Relaxed surfaces of Sc3GeN2 (P63/mmc)

Miller indices refer to the conventional cell with roughly a = 3.2 Å, c = 18.8 Å. A slab's termination, or an adsorbate's site, needn't be the most stable one. Unless it was free, the lattice is the bulk crystal's, which may come from another functional.

A (10-10) slab (8 Ge, 16 N and 24 Sc atoms), relaxed in RPBE:
48
Lattice="3.2521 0 0 0 18.9673 0 0 0 28.9819" pbc="T T F"
Ge 0 4.742 7.719
Sc 1.626 2.498 8.502
Sc 1.626 6.986 8.502
N 0 1.394 9.384
N 0 8.09 9.384
Ge 1.626 4.742 10.247
Sc 1.626 0.09 10.409
Sc 1.626 9.394 10.409
N 0 10.731 11.212
N 0 17.72 11.212
Sc 0 2.589 11.277
Sc 0 6.895 11.277
Sc 1.626 11.929 12.041
Sc 1.626 16.522 12.041
N 1.626 1.387 12.182
N 1.626 8.097 12.182
Ge 0 14.225 12.895
Sc 0 0.027 13.115
Ge 0 4.742 13.147
Sc 0 9.457 13.115
N 1.626 10.843 13.978
N 1.626 17.608 13.978
Sc 1.626 2.547 14.111
Sc 1.626 6.937 14.111
Sc 0 12.031 14.871
Sc 0 16.42 14.871
N 0 1.359 15.004
N 0 8.124 15.004
Ge 1.626 14.225 15.835
Sc 1.626 9.511 15.867
Sc 1.626 18.94 15.867
Ge 1.626 4.742 16.087
N 0 10.87 16.8
N 0 17.581 16.8
Sc 0 2.445 16.941
Sc 0 7.038 16.941
Sc 1.626 12.073 17.705
Sc 1.626 16.378 17.705
N 1.626 1.247 17.769
N 1.626 8.236 17.769
Sc 0 9.573 18.573
Sc 0 18.878 18.573
Ge 0 14.225 18.735
N 1.626 10.878 19.598
N 1.626 17.573 19.598
Sc 0 11.982 20.48
Sc 0 16.469 20.48
Ge 1.626 14.225 21.263

A (10-10) slab with O added as an adsorbate (16 Ge, 32 N, 1 O and 48 Sc atoms), relaxed in RPBE with the first 48 atoms held:
97
Lattice="6.5041 0 0 0 18.9673 0 0 0 28.9819" pbc="T T F"
Ge 0 4.742 6.469
Ge 3.252 4.742 6.469
Sc 1.626 2.498 7.252
Sc 4.878 2.498 7.252
Sc 1.626 6.986 7.252
Sc 4.878 6.986 7.252
N 0 1.394 8.134
N 3.252 1.394 8.134
N 0 8.09 8.134
N 3.252 8.09 8.134
Ge 1.626 4.742 8.997
Ge 4.878 4.742 8.997
Sc 1.626 0.09 9.159
Sc 4.878 0.09 9.159
Sc 1.626 9.394 9.159
Sc 4.878 9.394 9.159
Sc 0 2.589 10.027
Sc 3.252 2.589 10.027
Sc 0 6.895 10.027
Sc 3.252 6.895 10.027
N 0 10.731 9.962
N 3.252 10.731 9.962
N 0 17.72 9.962
N 3.252 17.72 9.962
Sc 1.626 11.929 10.791
Sc 4.878 11.929 10.791
Sc 1.626 16.522 10.791
Sc 4.878 16.522 10.791
N 1.626 1.387 10.932
N 4.878 1.387 10.932
N 1.626 8.097 10.932
N 4.878 8.097 10.932
Ge 0 14.225 11.645
Ge 3.252 14.225 11.645
Sc 0 0.027 11.865
Sc 3.252 0.027 11.865
Ge 0 4.742 11.897
Ge 3.252 4.742 11.897
Sc 0 9.457 11.865
Sc 3.252 9.457 11.865
N 1.626 10.843 12.728
N 4.878 10.843 12.728
N 1.626 17.608 12.728
N 4.878 17.608 12.728
Sc 1.626 2.547 12.861
Sc 4.878 2.547 12.861
Sc 1.626 6.937 12.861
Sc 4.878 6.937 12.861
Sc 3.26 12.031 13.621
Sc 6.496 12.031 13.621
Sc 3.258 16.42 13.621
Sc 6.498 16.42 13.621
N 0 1.36 13.753
N 3.252 1.36 13.753
N 0 8.124 13.753
N 3.252 8.124 13.753
Ge 1.626 14.229 14.509
Sc 1.626 9.509 14.612
Sc 4.878 9.513 14.621
Sc 1.626 18.941 14.616
Sc 4.878 18.938 14.622
Ge 4.878 14.222 14.693
Ge 1.626 4.741 14.853
Ge 4.878 4.742 14.859
N 3.263 10.872 15.551
N 6.494 10.872 15.551
N 3.256 17.584 15.551
N 6.5 17.584 15.551
Sc 0 2.449 15.691
Sc 3.252 2.449 15.691
Sc 0 7.038 15.693
Sc 3.252 7.038 15.693
Sc 1.626 12.064 16.425
Sc 1.626 16.386 16.441
N 1.626 1.249 16.52
N 4.878 1.25 16.516
N 1.626 8.232 16.516
N 4.878 8.231 16.509
Sc 4.878 12.067 16.503
Sc 4.878 16.37 16.472
Sc 3.255 9.579 17.33
Sc 6.501 9.579 17.33
Sc 0 18.881 17.323
Sc 3.252 18.881 17.323
Ge 0.081 14.224 17.483
Ge 3.171 14.224 17.483
N 1.626 10.877 18.26
N 1.626 17.568 18.347
N 4.878 10.849 18.376
N 4.878 17.602 18.359
Sc 3.276 16.481 19.217
Sc 6.48 16.481 19.217
Sc 0.062 11.984 19.279
Sc 3.191 11.984 19.279
Ge 4.878 14.259 19.939
Ge 1.626 14.43 20.204
O 1.626 12.586 20.589

A (10-10) slab (16 Ge, 32 N and 48 Sc atoms), relaxed in RPBE with the first 48 atoms held:
96
Lattice="6.5041 0 0 0 18.9673 0 0 0 28.9819" pbc="T T F"
Ge 0 4.742 6.469
Ge 3.252 4.742 6.469
Sc 1.626 2.498 7.252
Sc 4.878 2.498 7.252
Sc 1.626 6.986 7.252
Sc 4.878 6.986 7.252
N 0 1.394 8.134
N 3.252 1.394 8.134
N 0 8.09 8.134
N 3.252 8.09 8.134
Ge 1.626 4.742 8.997
Ge 4.878 4.742 8.997
Sc 1.626 0.09 9.159
Sc 4.878 0.09 9.159
Sc 1.626 9.394 9.159
Sc 4.878 9.394 9.159
Sc 0 2.589 10.027
Sc 3.252 2.589 10.027
Sc 0 6.895 10.027
Sc 3.252 6.895 10.027
N 0 10.731 9.962
N 3.252 10.731 9.962
N 0 17.72 9.962
N 3.252 17.72 9.962
Sc 1.626 11.929 10.791
Sc 4.878 11.929 10.791
Sc 1.626 16.522 10.791
Sc 4.878 16.522 10.791
N 1.626 1.387 10.932
N 4.878 1.387 10.932
N 1.626 8.097 10.932
N 4.878 8.097 10.932
Ge 0 14.225 11.645
Ge 3.252 14.225 11.645
Sc 0 0.027 11.865
Sc 3.252 0.027 11.865
Ge 0 4.742 11.897
Ge 3.252 4.742 11.897
Sc 0 9.457 11.865
Sc 3.252 9.457 11.865
N 1.626 10.843 12.728
N 4.878 10.843 12.728
N 1.626 17.608 12.728
N 4.878 17.608 12.728
Sc 1.626 2.547 12.861
Sc 4.878 2.547 12.861
Sc 1.626 6.937 12.861
Sc 4.878 6.937 12.861
Sc 0 12.031 13.621
Sc 3.252 12.031 13.621
Sc 0 16.42 13.621
Sc 3.252 16.42 13.621
N 0 1.362 13.752
N 3.252 1.362 13.752
N 0 8.123 13.753
N 3.252 8.123 13.753
Sc 1.626 9.511 14.617
Sc 4.878 9.511 14.618
Ge 1.626 14.226 14.625
Ge 4.878 14.226 14.619
Sc 1.626 18.942 14.617
Sc 4.878 18.942 14.617
Ge 1.626 4.743 14.86
Ge 4.878 4.743 14.86
N 0 10.867 15.551
N 3.252 10.867 15.551
N 0 17.586 15.551
N 3.252 17.586 15.551
Sc 0 2.451 15.691
Sc 3.252 2.451 15.691
Sc 0 7.037 15.692
Sc 3.252 7.037 15.692
N 1.626 1.251 16.519
N 4.878 1.251 16.519
N 1.626 8.237 16.521
N 4.878 8.237 16.521
Sc 1.626 12.067 16.456
Sc 4.878 12.068 16.455
Sc 1.626 16.387 16.456
Sc 4.878 16.386 16.455
Sc 0 9.573 17.325
Sc 3.252 9.573 17.325
Sc 0 18.882 17.323
Sc 3.252 18.882 17.323
Ge 3.255 14.227 17.478
Ge 6.502 14.227 17.478
N 1.626 10.877 18.349
N 1.626 17.578 18.347
N 4.878 17.579 18.348
N 4.878 10.876 18.35
Sc 0 11.987 19.231
Sc 3.252 11.987 19.231
Sc 0 16.469 19.23
Sc 3.252 16.469 19.23
Ge 1.626 14.228 20.021
Ge 4.878 14.228 20.023
